Relaxed surfaces of Y3Rh6Ga5 (Pmmn)

Miller indices refer to the conventional cell with roughly a = 4.3 Å, b = 12.9 Å, c = 8.9 Å. A slab's termination, or an adsorbate's site, needn't be the most stable one. Unless it was free, the lattice is the bulk crystal's, which may come from another functional.

A (001) slab (20 Ga, 24 Rh and 12 Y atoms), relaxed in r2SCAN with the first 24 atoms held:
56
Lattice="4.2152 0 0 0 12.8608 0 0 0 31.5103" pbc="T T F"
Y 1.054 0.704 12.014
Y 1.054 5.727 12.014
Rh 3.161 7.193 13.391
Rh 3.161 12.098 13.391
Rh 1.054 3.215 13.499
Ga 3.161 1.707 14.065
Ga 3.161 4.724 14.065
Ga 1.054 8.137 14.393
Ga 1.054 11.154 14.393
Rh 3.161 9.646 14.958
Rh 1.054 0.763 15.066
Rh 1.054 5.668 15.066
Y 3.161 7.134 16.444
Y 3.161 12.157 16.444
Y 3.161 3.215 16.663
Ga 1.054 9.646 16.837
Ga 1.054 1.252 17.526
Ga 1.054 5.178 17.526
Rh 3.161 9.646 18.189
Rh 1.054 7.539 18.409
Rh 1.054 11.753 18.409
Rh 3.161 1.108 18.842
Rh 3.161 5.322 18.842
Rh 1.054 3.215 19.062
Y 3.161 7.343 7.744
Y 3.161 11.948 7.744
Y 3.161 3.215 8.045
Ga 1.054 9.646 8.069
Ga 1.054 1.182 8.54
Ga 1.054 5.249 8.54
Rh 3.161 9.646 9.463
Rh 1.054 7.559 9.573
Rh 1.054 11.732 9.573
Rh 3.161 1.076 9.91
Rh 3.161 5.354 9.91
Rh 1.054 3.215 10.14
Ga 3.161 7.649 10.96
Ga 3.161 11.642 10.96
Ga 3.161 3.215 11.536
Y 1.054 9.646 11.878
Ga 3.161 7.668 19.739
Ga 3.161 11.623 19.739
Ga 3.161 3.215 20.408
Y 1.054 9.646 20.564
Y 1.054 0.698 20.831
Y 1.054 5.733 20.831
Rh 1.054 3.215 22.196
Rh 3.161 7.118 22.197
Rh 3.161 12.174 22.197
Rh 3.161 9.646 22.762
Ga 3.161 1.865 23.039
Ga 3.161 4.565 23.039
Ga 1.054 8.153 23.227
Ga 1.054 11.138 23.227
Rh 1.054 0.695 23.543
Rh 1.054 5.735 23.543

A (001) slab (40 Ga, 48 Rh and 24 Y atoms), relaxed in r2SCAN with the first 60 atoms held:
112
Lattice="8.4304 0 0 0 12.8608 0 0 0 32.8876" pbc="T T F"
Y 1.054 0.704 12.014
Y 5.269 0.704 12.014
Y 1.054 5.727 12.014
Y 5.269 5.727 12.014
Rh 3.161 7.193 13.391
Rh 7.377 7.193 13.391
Rh 3.161 12.098 13.391
Rh 7.377 12.098 13.391
Rh 1.054 3.215 13.499
Rh 5.269 3.215 13.499
Ga 3.161 1.707 14.065
Ga 7.377 1.707 14.065
Ga 3.161 4.724 14.065
Ga 7.377 4.724 14.065
Ga 1.054 8.137 14.393
Ga 5.269 8.137 14.393
Ga 1.054 11.154 14.393
Ga 5.269 11.154 14.393
Rh 3.161 9.646 14.958
Rh 7.377 9.646 14.958
Rh 1.054 0.763 15.066
Rh 5.269 0.763 15.066
Rh 1.054 5.668 15.066
Rh 5.269 5.668 15.066
Y 3.161 7.134 16.444
Y 7.377 7.134 16.444
Y 3.161 12.157 16.444
Y 7.377 12.157 16.444
Y 3.161 3.215 16.663
Y 7.377 3.215 16.663
Ga 1.054 9.646 16.837
Ga 5.269 9.646 16.837
Ga 1.054 1.252 17.526
Ga 5.269 1.252 17.526
Ga 1.054 5.178 17.526
Ga 5.269 5.178 17.526
Rh 3.161 9.646 18.189
Rh 7.377 9.646 18.189
Rh 1.054 7.539 18.409
Rh 5.269 7.539 18.409
Rh 1.054 11.753 18.409
Rh 5.269 11.753 18.409
Rh 3.161 1.108 18.842
Rh 7.377 1.108 18.842
Rh 3.161 5.322 18.842
Rh 7.377 5.322 18.842
Rh 1.054 3.215 19.062
Rh 5.269 3.215 19.062
Ga 3.161 7.683 19.725
Ga 7.377 7.683 19.725
Ga 3.161 11.609 19.725
Ga 7.377 11.609 19.725
Ga 3.161 3.215 20.414
Ga 7.377 3.215 20.414
Y 1.054 9.646 20.588
Y 5.269 9.646 20.588
Y 1.054 0.704 20.808
Y 5.269 0.704 20.808
Y 1.054 5.727 20.808
Y 5.269 5.727 20.808
Y 7.377 7.277 7.84
Y 7.377 12.014 7.84
Y 3.161 3.215 8.135
Y 7.377 3.215 8.098
Ga 1.144 9.646 8.26
Ga 5.178 9.646 8.26
Ga 1.086 1.171 8.604
Ga 5.236 1.171 8.604
Ga 1.086 5.26 8.604
Ga 5.236 5.26 8.604
Rh 7.377 9.646 9.422
Rh 1.079 7.525 9.584
Rh 5.244 7.525 9.584
Rh 3.161 9.646 9.583
Rh 1.079 11.766 9.584
Rh 5.244 11.766 9.584
Rh 3.161 1.081 9.948
Rh 3.161 5.349 9.948
Rh 7.377 1.118 9.957
Rh 7.377 5.312 9.957
Rh 1.018 3.215 10.191
Rh 5.305 3.215 10.191
Ga 3.161 7.637 10.945
Ga 7.377 7.641 10.931
Ga 3.161 11.655 10.945
Ga 7.377 11.65 10.931
Ga 3.161 3.215 11.519
Ga 7.377 3.215 11.617
Y 1.039 9.646 11.827
Y 5.284 9.646 11.827
Rh 3.161 7.225 22.134
Rh 3.161 12.066 22.134
Rh 1.094 3.215 22.232
Rh 5.229 3.215 22.232
Rh 7.377 7.019 22.227
Rh 7.377 12.272 22.227
Rh 7.377 9.646 22.589
Ga 7.377 1.895 23.023
Ga 7.377 4.536 23.023
Ga 3.161 1.841 23.06
Ga 3.161 4.59 23.06
Ga 0.962 8.206 23.226
Ga 5.361 8.206 23.226
Ga 0.962 11.085 23.226
Ga 5.361 11.085 23.226
Rh 3.161 9.646 23.465
Rh 1.084 0.65 23.631
Rh 5.238 0.65 23.631
Rh 1.084 5.78 23.631
Rh 5.238 5.78 23.631
Y 3.161 7.086 24.895
Y 3.161 12.205 24.895

A (011) slab (20 Ga, 24 Rh and 12 Y atoms), relaxed in r2SCAN:
56
Lattice="4.2152 0 0 0 15.5799 0 0 0 29.141" pbc="T T F"
Ga 1.054 7.002 7.834
Rh 1.054 9.452 7.855
Ga 3.161 1.16 8.076
Rh 1.054 2.521 8.715
Y 3.161 4.523 8.736
Ga 3.161 10.282 8.679
Y 1.054 12.425 8.714
Rh 3.161 7.713 8.846
Rh 1.054 15.486 8.887
Ga 3.161 14.368 9.794
Rh 1.054 6.04 10.151
Y 1.054 9.132 10.597
Rh 3.161 11.976 10.578
Ga 1.054 3.654 10.833
Y 3.161 1.513 11.123
Ga 3.161 6.956 11.17
Rh 1.054 14.217 11.238
Rh 3.161 4.521 11.776
Ga 1.054 11.791 12.009
Ga 1.054 0.426 12.987
Y 3.161 13.761 13.144
Rh 1.054 2.919 13.185
Y 1.054 5.961 13.171
Rh 3.161 10.829 13.281
Rh 3.161 7.924 13.476
Ga 1.054 9.279 13.661
Rh 3.161 1.053 14.144
Ga 3.161 3.677 14.28
Ga 1.054 11.903 14.861
Rh 1.054 14.527 14.997
Ga 3.161 6.301 15.48
Rh 1.054 7.656 15.665
Rh 1.054 4.751 15.86
Y 1.054 1.818 15.997
Y 3.161 9.619 15.97
Rh 3.161 12.661 15.956
Ga 3.161 15.154 16.154
Ga 3.161 3.789 17.132
Rh 1.054 11.059 17.365
Rh 3.161 1.363 17.903
Ga 1.054 8.624 17.971
Y 1.054 14.067 18.018
Ga 3.161 11.926 18.308
Y 3.161 6.448 18.544
Rh 1.054 3.604 18.563
Rh 3.161 9.54 18.99
Ga 1.054 1.212 19.347
Rh 3.161 0.094 20.254
Rh 1.054 7.867 20.295
Y 3.161 3.155 20.427
Y 1.054 11.057 20.405
Rh 3.161 13.059 20.426
Ga 1.054 5.298 20.462
Ga 1.054 14.42 21.065
Rh 3.161 6.128 21.286
Ga 3.161 8.578 21.307

A (010) slab (10 Ga, 12 Rh and 6 Y atoms), relaxed in r2SCAN with the first 10 atoms held:
28
Lattice="4.2152 0 0 0 8.7938 0 0 0 26.6524" pbc="T T F"
Ga 3.161 4.233 11.063
Rh 1.054 0.436 12.572
Ga 3.161 1.788 12.572
Rh 1.054 3.667 12.572
Y 3.161 6.831 12.572
Ga 3.161 4.233 14.08
Ga 1.054 7.695 14.535
Rh 3.161 0.217 14.679
Rh 1.054 5.235 15.024
Y 1.054 2.182 15.084
Ga 1.054 4.161 7.683
Ga 3.161 1.148 7.946
Rh 1.054 8.667 8.379
Y 3.161 6.616 8.633
Rh 3.161 3.555 8.652
Y 1.054 2.116 10.094
Rh 1.054 5.219 10.069
Rh 3.161 0.19 10.456
Ga 1.054 7.655 10.616
Y 3.161 6.596 16.443
Rh 3.161 3.594 16.614
Rh 1.054 8.62 16.875
Ga 3.161 1.156 17.005
Ga 1.054 4.515 17.619
Rh 3.161 5.459 18.82
Rh 3.161 8.321 18.845
Y 1.054 1.578 18.995
Ga 1.054 6.949 19.108

A (021) slab (20 Ga, 24 Rh and 12 Y atoms), relaxed in r2SCAN:
56
Lattice="4.2152 0 0 0 21.7882 0 0 0 24.9573" pbc="T T F"
Ga 1.054 2.621 7.536
Rh 3.161 9.96 8.084
Rh 1.054 13.732 8.184
Y 1.054 16.743 8.173
Ga 1.054 8.508 8.381
Rh 3.161 3.269 8.457
Ga 3.161 19.186 8.505
Ga 1.054 11.289 8.838
Ga 3.161 14.764 8.764
Y 3.161 0.541 8.853
Y 1.054 5.282 8.972
Rh 3.161 7.255 8.972
Rh 3.161 12.437 9.67
Rh 1.054 19.385 9.671
Rh 3.161 17.094 9.921
Rh 1.054 2.268 10.188
Y 3.161 9.518 10.674
Ga 1.054 21.618 10.805
Y 1.054 14.368 10.909
Ga 3.161 3.404 10.978
Rh 1.054 7.507 11.015
Ga 3.161 6.178 11.224
Ga 1.054 17.369 11.322
Rh 1.054 11.375 11.465
Rh 3.161 0.816 11.707
Y 3.161 19.602 11.771
Rh 1.054 4.816 12.064
Ga 3.161 12.552 12.118
Ga 1.054 9.236 12.84
Rh 3.161 16.972 12.893
Y 1.054 2.187 13.186
Rh 1.054 20.972 13.25
Rh 3.161 10.413 13.492
Ga 3.161 4.419 13.635
Ga 1.054 15.61 13.734
Rh 3.161 14.281 13.942
Y 3.161 7.42 14.048
Ga 1.054 18.384 13.98
Ga 3.161 0.17 14.152
Y 1.054 12.27 14.284
Rh 3.161 19.52 14.769
Rh 1.054 4.694 15.037
Rh 3.161 2.403 15.287
Rh 1.054 9.351 15.287
Rh 1.054 14.533 15.986
Y 3.161 16.506 15.985
Ga 3.161 10.499 16.119
Y 1.054 21.248 16.105
Ga 1.054 7.024 16.193
Ga 1.054 2.603 16.453
Rh 1.054 18.519 16.5
Ga 3.161 13.28 16.576
Y 3.161 5.045 16.784
Rh 3.161 8.056 16.773
Rh 1.054 11.828 16.873
Ga 3.161 19.167 17.421
